Relaxed structures from a DFT study of Au on Ge's site in Ge (Fd-3m)

They can include metastable forms and reference structures, such as a clean host or a free molecule. Learned potentials proposed many of the starting structures, and made any amorphous part.

A periodic cell (AuGe215, charge -2, net moment 1 μB), relaxed in HSE06:
216
Lattice="-16.9712 0.0001 0 -0.0001 16.9732 0 0 0 -16.9735" pbc="T T T"
Ge -16.275 0.72 -16.268
Ge -10.605 0.704 -16.265
Ge -4.949 0.708 -16.267
Ge -13.434 3.536 -16.267
Ge -7.779 3.54 -16.265
Ge -2.109 3.525 -16.268
Ge -4.91 6.326 -16.264
Ge -16.264 6.366 -16.267
Ge -10.609 6.378 -16.265
Ge -13.422 9.192 -16.265
Ge -2.124 9.196 -16.265
Ge -16.26 12.022 -16.265
Ge -4.961 12.026 -16.265
Ge -7.775 14.84 -16.265
Ge -13.474 14.891 -16.264
Ge -2.12 14.852 -16.267
Ge -7.751 9.169 -16.173
Ge -10.632 12.05 -16.173
Ge -12.019 2.122 -14.851
Ge -6.365 2.122 -14.851
Ge -0.707 2.122 -14.851
Ge -14.874 4.926 -14.852
Ge -3.51 4.926 -14.85
Ge -9.192 4.96 -14.851
Ge -6.315 7.731 -14.872
Ge -0.707 7.781 -14.851
Ge -14.84 10.609 -14.851
Au -9.192 10.609 -14.85
Ge -3.544 10.609 -14.851
Ge -0.707 13.436 -14.851
Ge -12.069 13.486 -14.872
Ge -14.874 16.292 -14.85
Ge -9.192 16.258 -14.851
Ge -3.51 16.291 -14.852
Ge -12.069 7.731 -14.83
Ge -6.315 13.486 -14.831
Ge -10.633 9.168 -13.529
Ge -7.751 12.05 -13.529
Ge -13.434 0.708 -13.435
Ge -7.779 0.704 -13.437
Ge -2.109 0.719 -13.434
Ge -16.275 3.525 -13.434
Ge -10.605 3.54 -13.437
Ge -4.95 3.536 -13.435
Ge -13.474 6.326 -13.438
Ge -7.775 6.378 -13.437
Ge -2.12 6.366 -13.435
Ge -16.26 9.196 -13.437
Ge -4.962 9.191 -13.437
Ge -13.422 12.026 -13.437
Ge -2.124 12.022 -13.437
Ge -10.609 14.84 -13.438
Ge -16.264 14.852 -13.435
Ge -4.91 14.891 -13.438
Ge -9.238 7.792 -12.061
Ge -12.008 10.563 -12.061
Ge -6.377 10.653 -12.061
Ge -9.147 13.425 -12.061
Ge -14.848 2.122 -12.02
Ge -9.192 2.122 -12.021
Ge -3.537 2.122 -12.02
Ge -12.024 4.951 -12.019
Ge -6.371 4.953 -12.025
Ge -0.706 4.952 -12.02
Ge -14.85 7.777 -12.019
Ge -3.537 7.788 -12.025
Ge -0.707 10.609 -12.021
Ge -14.847 13.43 -12.025
Ge -3.535 13.441 -12.019
Ge -12.013 16.265 -12.025
Ge -6.36 16.267 -12.019
Ge -0.707 16.265 -12.02
Ge -7.791 9.206 -10.663
Ge -10.595 12.011 -10.663
Ge -16.261 0.705 -10.607
Ge -10.607 0.709 -10.603
Ge -4.951 0.709 -10.604
Ge -13.433 3.535 -10.604
Ge -7.778 3.536 -10.603
Ge -2.124 3.539 -10.607
Ge -16.265 6.367 -10.604
Ge -10.595 6.362 -10.61
Ge -4.954 6.37 -10.612
Ge -13.439 9.206 -10.61
Ge -2.12 9.194 -10.603
Ge -16.264 12.024 -10.603
Ge -4.946 12.012 -10.611
Ge -13.431 14.848 -10.612
Ge -7.789 14.855 -10.611
Ge -2.12 14.85 -10.604
Ge -12.02 2.123 -9.187
Ge -6.364 2.121 -9.187
Ge -0.707 2.122 -9.195
Ge -9.197 4.946 -9.187
Ge -14.846 4.954 -9.191
Ge -3.54 4.955 -9.195
Ge -12.019 7.781 -9.205
Ge -6.382 7.798 -9.221
Ge -0.706 7.781 -9.187
Ge -14.854 10.604 -9.188
Ge -9.192 10.609 -9.219
Ge -3.531 10.613 -9.188
Ge -12.003 13.419 -9.221
Ge -6.365 13.436 -9.206
Ge -0.708 13.437 -9.187
Ge -14.845 16.262 -9.195
Ge -9.188 16.271 -9.188
Ge -3.538 16.264 -9.192
Ge -13.433 0.704 -7.777
Ge -7.779 0.707 -7.771
Ge -2.121 0.707 -7.78
Ge -16.263 3.537 -7.78
Ge -10.606 3.537 -7.77
Ge -4.951 3.54 -7.777
Ge -13.429 6.371 -7.781
Ge -7.78 6.376 -7.789
Ge -2.125 6.367 -7.777
Ge -16.263 9.195 -7.77
Ge -10.603 9.198 -7.79
Ge -4.96 9.196 -7.789
Ge -13.425 12.022 -7.789
Ge -7.782 12.019 -7.79
Ge -2.121 12.023 -7.771
Ge -10.605 14.842 -7.789
Ge -4.955 14.846 -7.781
Ge -16.26 14.851 -7.777
Ge -14.848 2.122 -6.364
Ge -9.192 2.122 -6.364
Ge -3.536 2.122 -6.364
Ge -12.018 4.96 -6.36
Ge -6.367 4.96 -6.369
Ge -0.707 4.952 -6.364
Ge -14.84 7.783 -6.36
Ge -9.192 7.787 -6.364
Ge -3.544 7.783 -6.369
Ge -12.014 10.609 -6.364
Ge -6.37 10.609 -6.364
Ge -0.707 10.609 -6.364
Ge -14.84 13.435 -6.369
Ge -9.192 13.431 -6.364
Ge -3.544 13.435 -6.36
Ge -12.018 16.257 -6.369
Ge -6.367 16.257 -6.36
Ge -0.707 16.265 -6.364
Ge -10.606 0.707 -4.958
Ge -4.951 0.704 -4.951
Ge -13.433 3.541 -4.951
Ge -7.778 3.538 -4.958
Ge -16.26 6.367 -4.951
Ge -2.122 9.195 -4.958
Ge -16.263 12.023 -4.958
Ge -2.125 14.85 -4.951
Ge -16.263 0.707 -4.949
Ge -2.122 3.537 -4.949
Ge -10.605 6.376 -4.94
Ge -4.955 6.371 -4.948
Ge -13.425 9.196 -4.94
Ge -7.782 9.198 -4.938
Ge -10.603 12.019 -4.938
Ge -4.959 12.022 -4.94
Ge -13.429 14.846 -4.948
Ge -7.78 14.842 -4.94
Ge -12.02 2.121 -3.541
Ge -6.364 2.123 -3.542
Ge -0.707 2.122 -3.534
Ge -9.187 4.947 -3.54
Ge -14.845 4.956 -3.534
Ge -3.538 4.954 -3.537
Ge -12.002 7.798 -3.508
Ge -6.365 7.781 -3.523
Ge -0.708 7.781 -3.541
Ge -14.853 10.614 -3.54
Ge -9.192 10.609 -3.509
Ge -3.531 10.604 -3.541
Ge -12.019 13.436 -3.523
Ge -6.382 13.42 -3.508
Ge -0.705 13.437 -3.542
Ge -14.846 16.264 -3.537
Ge -9.197 16.271 -3.541
Ge -3.54 16.262 -3.534
Ge -13.433 0.709 -2.125
Ge -7.777 0.709 -2.126
Ge -2.123 0.705 -2.122
Ge -16.261 3.54 -2.122
Ge -10.607 3.536 -2.126
Ge -4.951 3.535 -2.125
Ge -13.43 6.37 -2.116
Ge -7.789 6.362 -2.118
Ge -2.119 6.367 -2.125
Ge -16.264 9.194 -2.126
Ge -10.594 9.207 -2.066
Ge -4.946 9.206 -2.118
Ge -13.438 12.012 -2.118
Ge -7.79 12.011 -2.066
Ge -2.12 12.024 -2.126
Ge -4.954 14.848 -2.117
Ge -16.265 14.85 -2.125
Ge -10.595 14.856 -2.118
Ge -14.848 2.122 -0.709
Ge -9.192 2.122 -0.708
Ge -3.536 2.123 -0.709
Ge -12.013 4.953 -0.704
Ge -6.36 4.951 -0.71
Ge -0.707 4.953 -0.709
Ge -14.847 7.788 -0.704
Ge -9.147 7.794 -0.667
Ge -3.535 7.777 -0.71
Ge -6.376 10.564 -0.668
Ge -0.707 10.609 -0.708
Ge -12.007 10.654 -0.667
Ge -14.85 13.441 -0.71
Ge -9.237 13.425 -0.668
Ge -3.537 13.43 -0.704
Ge -12.024 16.267 -0.71
Ge -6.371 16.265 -0.704
Ge -0.706 16.265 -0.709

A periodic cell (AuGe215, charge -1), relaxed in HSE06:
216
Lattice="-16.9712 0.0001 0 -0.0001 16.9732 0 0 0 -16.9735" pbc="T T T"
Ge -2.189 9.126 -16.42
Ge -16.196 12.091 -16.42
Ge -16.264 0.709 -16.264
Ge -10.592 0.722 -16.261
Ge -4.951 0.712 -16.263
Ge -13.434 3.532 -16.263
Ge -7.793 3.522 -16.261
Ge -2.121 3.535 -16.265
Ge -5.008 6.307 -16.257
Ge -16.255 6.355 -16.263
Ge -10.602 6.364 -16.263
Ge -13.425 9.185 -16.263
Ge -7.78 9.194 -16.265
Ge -10.605 12.023 -16.264
Ge -4.96 12.032 -16.263
Ge -13.377 14.91 -16.257
Ge -7.783 14.854 -16.263
Ge -2.13 14.862 -16.263
Ge -0.743 7.802 -14.923
Ge -14.872 10.645 -14.924
Ge -3.513 10.572 -14.923
Ge -0.67 13.415 -14.923
Ge -12.022 2.12 -14.846
Ge -6.363 2.123 -14.846
Ge -0.707 2.122 -14.846
Ge -14.852 4.941 -14.844
Ge -3.54 4.944 -14.849
Ge -9.191 4.951 -14.846
Ge -12.011 7.782 -14.844
Ge -6.37 7.775 -14.849
Ge -9.192 10.609 -14.846
Ge -12.015 13.442 -14.849
Ge -6.374 13.435 -14.844
Ge -14.845 16.273 -14.849
Ge -9.194 16.266 -14.846
Ge -3.533 16.276 -14.844
Ge -2.113 6.374 -13.459
Ge -16.282 9.212 -13.507
Ge -4.941 9.202 -13.459
Ge -13.444 12.015 -13.46
Ge -2.103 12.005 -13.507
Ge -16.272 14.843 -13.459
Ge -13.437 0.711 -13.428
Ge -7.775 0.705 -13.434
Ge -2.121 0.713 -13.426
Ge -16.263 3.531 -13.426
Ge -10.61 3.539 -13.434
Ge -4.948 3.533 -13.428
Ge -13.438 6.368 -13.44
Ge -7.781 6.367 -13.428
Ge -10.601 9.194 -13.426
Ge -7.784 12.023 -13.426
Ge -4.947 14.849 -13.44
Ge -10.604 14.851 -13.428
Ge -14.871 7.801 -12.061
Ge -0.707 10.609 -12.054
Ge -3.514 13.416 -12.061
Ge -14.85 2.119 -12.01
Ge -9.192 2.122 -12.024
Ge -3.534 2.125 -12.01
Ge -12.025 4.955 -12.021
Ge -6.36 4.954 -12.018
Ge -0.711 4.957 -12.028
Ge -9.189 7.781 -12.01
Ge -3.53 7.785 -12.04
Ge -12.028 10.613 -12.028
Ge -6.357 10.605 -12.028
Ge -14.855 13.432 -12.04
Ge -9.196 13.437 -12.01
Ge -12.025 16.263 -12.018
Ge -6.36 16.262 -12.021
Ge -0.703 16.26 -12.028
Ge -16.265 0.698 -10.602
Ge -10.607 0.707 -10.609
Ge -4.948 0.702 -10.603
Ge -13.437 3.542 -10.603
Ge -7.778 3.537 -10.609
Ge -2.12 3.546 -10.602
Ge -16.268 6.382 -10.623
Ge -10.612 6.367 -10.603
Ge -4.941 6.374 -10.613
Ge -13.452 9.198 -10.623
Ge -7.769 9.195 -10.602
Ge -2.116 9.2 -10.622
Ge -16.269 12.018 -10.622
Ge -10.616 12.022 -10.602
Ge -4.933 12.019 -10.623
Ge -13.444 14.843 -10.613
Ge -2.117 14.835 -10.623
Ge -7.773 14.85 -10.603
Ge -12.022 2.122 -9.194
Ge -6.363 2.122 -9.194
Ge -0.707 2.122 -9.194
Ge -14.855 4.966 -9.201
Ge -9.192 4.952 -9.194
Ge -3.53 4.966 -9.187
Ge -12.036 7.785 -9.201
Ge -6.349 7.785 -9.187
Ge -0.707 7.789 -9.194
Ge -14.859 10.609 -9.194
Ge -9.192 10.609 -9.194
Ge -3.526 10.609 -9.194
Ge -12.036 13.432 -9.187
Ge -6.349 13.432 -9.201
Ge -0.707 13.428 -9.194
Ge -14.855 16.251 -9.187
Ge -9.193 16.266 -9.194
Ge -3.53 16.251 -9.201
Ge -13.437 0.702 -7.785
Ge -7.778 0.707 -7.779
Ge -2.12 0.698 -7.786
Ge -16.265 3.546 -7.786
Ge -10.607 3.537 -7.779
Ge -4.948 3.542 -7.785
Ge -13.444 6.374 -7.775
Ge -7.773 6.367 -7.785
Ge -2.117 6.382 -7.765
Ge -16.269 9.2 -7.766
Ge -10.616 9.195 -7.786
Ge -4.933 9.198 -7.765
Ge -13.452 12.019 -7.765
Ge -7.769 12.022 -7.786
Ge -2.116 12.017 -7.766
Ge -16.268 14.835 -7.765
Ge -4.941 14.843 -7.775
Ge -10.612 14.85 -7.785
Ge -14.85 2.125 -6.378
Ge -9.192 2.122 -6.364
Ge -3.534 2.119 -6.378
Ge -12.025 4.955 -6.37
Ge -6.36 4.955 -6.367
Ge -0.703 4.957 -6.36
Ge -9.196 7.781 -6.378
Ge -12.028 10.605 -6.36
Ge -6.357 10.613 -6.36
Ge -9.189 13.437 -6.378
Ge -12.025 16.262 -6.367
Ge -6.36 16.263 -6.37
Ge -0.711 16.26 -6.36
Ge -14.855 7.785 -6.347
Ge -3.514 7.801 -6.326
Ge -0.707 10.609 -6.334
Ge -14.871 13.416 -6.326
Ge -3.53 13.432 -6.347
Ge -16.263 0.713 -4.961
Ge -10.61 0.705 -4.953
Ge -4.948 0.711 -4.96
Ge -13.437 3.533 -4.96
Ge -7.775 3.539 -4.953
Ge -2.121 3.531 -4.961
Ge -10.604 6.367 -4.96
Ge -7.784 9.194 -4.961
Ge -10.601 12.023 -4.961
Ge -7.781 14.851 -4.96
Ge -16.272 6.374 -4.928
Ge -4.947 6.368 -4.948
Ge -13.444 9.202 -4.928
Ge -2.103 9.212 -4.881
Ge -16.282 12.005 -4.881
Ge -4.941 12.015 -4.928
Ge -13.438 14.849 -4.948
Ge -2.113 14.843 -4.928
Ge -12.022 2.124 -3.541
Ge -6.363 2.12 -3.541
Ge -0.707 2.122 -3.541
Ge -14.845 4.944 -3.539
Ge -3.533 4.941 -3.544
Ge -9.194 4.951 -3.541
Ge -12.015 7.775 -3.539
Ge -6.374 7.782 -3.544
Ge -0.67 7.802 -3.464
Ge -14.872 10.572 -3.464
Ge -9.192 10.609 -3.541
Ge -3.513 10.645 -3.464
Ge -12.011 13.435 -3.544
Ge -6.37 13.442 -3.539
Ge -0.743 13.415 -3.464
Ge -14.852 16.276 -3.544
Ge -9.191 16.266 -3.541
Ge -3.54 16.273 -3.539
Ge -13.433 0.712 -2.125
Ge -7.792 0.722 -2.126
Ge -2.121 0.709 -2.123
Ge -16.264 3.535 -2.123
Ge -10.592 3.522 -2.126
Ge -4.951 3.532 -2.125
Ge -13.377 6.307 -2.131
Ge -7.782 6.364 -2.125
Ge -2.13 6.355 -2.125
Ge -10.605 9.195 -2.123
Ge -4.96 9.185 -2.125
Ge -13.425 12.032 -2.125
Ge -7.78 12.023 -2.123
Ge -16.255 14.862 -2.125
Ge -10.603 14.854 -2.125
Ge -5.008 14.91 -2.131
Ge -16.196 9.126 -1.968
Ge -2.189 12.091 -1.968
Ge -14.849 2.122 -0.707
Ge -9.192 2.122 -0.707
Ge -3.536 2.122 -0.707
Ge -11.988 4.918 -0.701
Ge -6.397 4.918 -0.713
Ge -0.707 4.949 -0.707
Ge -14.757 7.687 -0.697
Ge -3.628 7.687 -0.717
Ge -9.192 7.78 -0.707
Ge -12.019 10.609 -0.707
Ge -6.366 10.609 -0.707
Au -0.707 10.608 -0.707
Ge -9.193 13.438 -0.707
Ge -14.757 13.53 -0.717
Ge -3.628 13.53 -0.697
Ge -11.988 16.299 -0.713
Ge -6.397 16.299 -0.701
Ge -0.707 16.268 -0.707

A periodic cell (AuGe215, charge +1), relaxed in HSE06:
216
Lattice="-16.9712 0.0001 0 -0.0001 16.9732 0 0 0 -16.9735" pbc="T T T"
Ge -16.266 0.705 -16.268
Ge -10.614 0.701 -16.266
Ge -4.947 0.702 -16.269
Ge -13.44 3.541 -16.269
Ge -7.772 3.543 -16.266
Ge -2.12 3.538 -16.268
Ge -16.275 6.384 -16.269
Ge -10.612 6.369 -16.269
Ge -4.92 6.395 -16.263
Ge -13.455 9.204 -16.269
Ge -7.777 9.195 -16.268
Ge -10.61 12.021 -16.268
Ge -4.931 12.012 -16.269
Ge -13.466 14.822 -16.263
Ge -7.774 14.848 -16.269
Ge -2.112 14.832 -16.269
Ge -2.082 9.234 -16.139
Ge -16.305 11.982 -16.138
Ge -12.022 2.124 -14.856
Ge -6.364 2.119 -14.856
Ge -0.708 2.121 -14.855
Ge -14.852 4.961 -14.858
Ge -9.196 4.951 -14.856
Ge -3.53 4.955 -14.852
Ge -12.033 7.781 -14.858
Ge -6.36 7.785 -14.852
Ge -9.193 10.608 -14.855
Ge -12.027 13.431 -14.852
Ge -6.354 13.435 -14.858
Ge -14.856 16.261 -14.852
Ge -9.191 16.266 -14.856
Ge -3.535 16.255 -14.858
Ge -0.694 7.758 -14.794
Ge -14.829 10.595 -14.794
Ge -3.557 10.622 -14.794
Ge -0.721 13.458 -14.794
Ge -13.433 0.707 -13.442
Ge -7.78 0.708 -13.439
Ge -2.121 0.702 -13.445
Ge -16.266 3.541 -13.445
Ge -10.606 3.535 -13.439
Ge -4.953 3.536 -13.442
Ge -2.133 6.345 -13.403
Ge -13.437 6.366 -13.437
Ge -7.779 6.362 -13.443
Ge -16.252 9.182 -13.394
Ge -10.612 9.195 -13.445
Ge -4.971 9.183 -13.403
Ge -13.416 12.033 -13.403
Ge -7.774 12.022 -13.445
Ge -2.134 12.035 -13.394
Ge -16.254 14.872 -13.403
Ge -10.608 14.854 -13.442
Ge -4.95 14.85 -13.437
Ge -14.85 2.124 -12.032
Ge -9.193 2.122 -12.023
Ge -3.537 2.119 -12.032
Ge -12.02 4.949 -12.025
Ge -6.367 4.948 -12.027
Ge -0.7 4.937 -12.008
Ge -14.836 7.765 -11.995
Ge -9.196 7.779 -12.032
Ge -3.54 7.775 -12.006
Ge -12.008 10.601 -12.008
Ge -6.378 10.616 -12.008
Ge -0.708 10.608 -12.005
Ge -14.846 13.441 -12.006
Ge -9.19 13.438 -12.032
Ge -3.551 13.451 -11.995
Ge -12.02 16.268 -12.027
Ge -6.366 16.267 -12.025
Ge -0.715 16.279 -12.008
Ge -16.26 0.718 -10.608
Ge -10.607 0.708 -10.607
Ge -4.952 0.71 -10.613
Ge -13.434 3.533 -10.613
Ge -7.779 3.535 -10.607
Ge -2.126 3.525 -10.608
Ge -16.262 6.354 -10.596
Ge -10.604 6.363 -10.613
Ge -4.959 6.356 -10.601
Ge -13.425 9.191 -10.596
Ge -7.79 9.189 -10.608
Ge -2.124 9.191 -10.598
Ge -16.262 12.025 -10.598
Ge -10.596 12.027 -10.608
Ge -4.962 12.025 -10.596
Ge -13.427 14.861 -10.601
Ge -7.782 14.853 -10.613
Ge -2.124 14.863 -10.596
Ge -12.022 2.122 -9.193
Ge -6.364 2.121 -9.193
Ge -0.708 2.121 -9.193
Ge -14.846 4.939 -9.189
Ge -3.54 4.939 -9.198
Ge -9.193 4.951 -9.193
Ge -12.01 7.775 -9.189
Ge -6.376 7.775 -9.198
Ge -0.708 7.773 -9.193
Ge -14.844 10.608 -9.193
Ge -9.193 10.608 -9.193
Ge -3.542 10.608 -9.193
Ge -12.01 13.441 -9.198
Ge -6.376 13.441 -9.189
Ge -0.708 13.443 -9.193
Ge -14.846 16.277 -9.197
Ge -9.193 16.265 -9.193
Ge -3.54 16.277 -9.189
Ge -13.434 0.71 -7.773
Ge -7.779 0.708 -7.779
Ge -2.126 0.718 -7.778
Ge -16.26 3.525 -7.778
Ge -10.607 3.536 -7.779
Ge -4.952 3.533 -7.773
Ge -13.427 6.356 -7.785
Ge -7.782 6.363 -7.773
Ge -2.124 6.353 -7.79
Ge -16.262 9.191 -7.788
Ge -10.596 9.189 -7.778
Ge -4.962 9.191 -7.79
Ge -13.425 12.025 -7.79
Ge -7.79 12.027 -7.778
Ge -2.124 12.025 -7.788
Ge -16.262 14.863 -7.79
Ge -10.604 14.853 -7.773
Ge -4.959 14.86 -7.785
Ge -14.85 2.119 -6.354
Ge -9.193 2.122 -6.364
Ge -3.537 2.124 -6.354
Ge -12.02 4.949 -6.359
Ge -6.366 4.949 -6.361
Ge -0.715 4.937 -6.378
Ge -14.846 7.775 -6.38
Ge -9.19 7.779 -6.354
Ge -3.551 7.765 -6.391
Ge -12.008 10.616 -6.378
Ge -6.379 10.601 -6.378
Ge -0.708 10.608 -6.381
Ge -9.196 13.438 -6.354
Ge -3.54 13.441 -6.38
Ge -14.836 13.451 -6.391
Ge -12.02 16.268 -6.361
Ge -6.367 16.268 -6.359
Ge -0.7 16.279 -6.378
Ge -16.254 6.344 -4.983
Ge -13.416 9.183 -4.983
Ge -2.134 9.182 -4.993
Ge -16.252 12.035 -4.992
Ge -4.971 12.033 -4.984
Ge -2.133 14.872 -4.983
Ge -16.266 0.702 -4.941
Ge -10.606 0.708 -4.947
Ge -4.953 0.707 -4.944
Ge -13.433 3.536 -4.944
Ge -7.78 3.535 -4.947
Ge -2.121 3.54 -4.941
Ge -10.608 6.362 -4.944
Ge -4.949 6.366 -4.949
Ge -7.774 9.195 -4.941
Ge -10.612 12.022 -4.941
Ge -13.437 14.85 -4.949
Ge -7.779 14.854 -4.944
Ge -0.721 7.758 -3.593
Ge -14.829 10.622 -3.592
Ge -3.557 10.595 -3.593
Ge -0.694 13.458 -3.592
Ge -12.022 2.119 -3.53
Ge -6.364 2.124 -3.53
Ge -0.708 2.121 -3.531
Ge -14.856 4.955 -3.534
Ge -9.191 4.951 -3.53
Ge -3.535 4.961 -3.528
Ge -12.027 7.785 -3.534
Ge -6.354 7.781 -3.528
Ge -9.193 10.608 -3.531
Ge -12.033 13.435 -3.528
Ge -6.36 13.431 -3.534
Ge -14.852 16.255 -3.528
Ge -9.196 16.266 -3.53
Ge -3.53 16.261 -3.534
Ge -16.304 9.233 -2.248
Ge -2.083 11.982 -2.248
Ge -13.44 0.702 -2.118
Ge -7.772 0.701 -2.12
Ge -2.12 0.705 -2.119
Ge -16.266 3.538 -2.119
Ge -10.614 3.543 -2.12
Ge -4.947 3.541 -2.118
Ge -13.466 6.395 -2.123
Ge -7.774 6.368 -2.118
Ge -2.112 6.384 -2.117
Ge -10.61 9.195 -2.119
Ge -4.931 9.204 -2.117
Ge -13.455 12.013 -2.117
Ge -7.777 12.021 -2.119
Ge -16.275 14.832 -2.117
Ge -10.612 14.848 -2.118
Ge -4.921 14.821 -2.123
Ge -14.852 2.122 -0.706
Ge -9.193 2.122 -0.706
Ge -3.535 2.121 -0.706
Ge -12.039 4.967 -0.707
Ge -6.348 4.967 -0.706
Ge -0.708 4.958 -0.706
Ge -14.917 7.846 -0.722
Ge -9.193 7.781 -0.706
Ge -3.47 7.846 -0.691
Ge -12.029 10.608 -0.706
Ge -6.358 10.608 -0.707
Au -0.707 10.608 -0.707
Ge -14.917 13.371 -0.69
Ge -9.193 13.435 -0.706
Ge -3.47 13.371 -0.722
Ge -12.039 16.249 -0.706
Ge -6.348 16.249 -0.707
Ge -0.708 16.259 -0.706
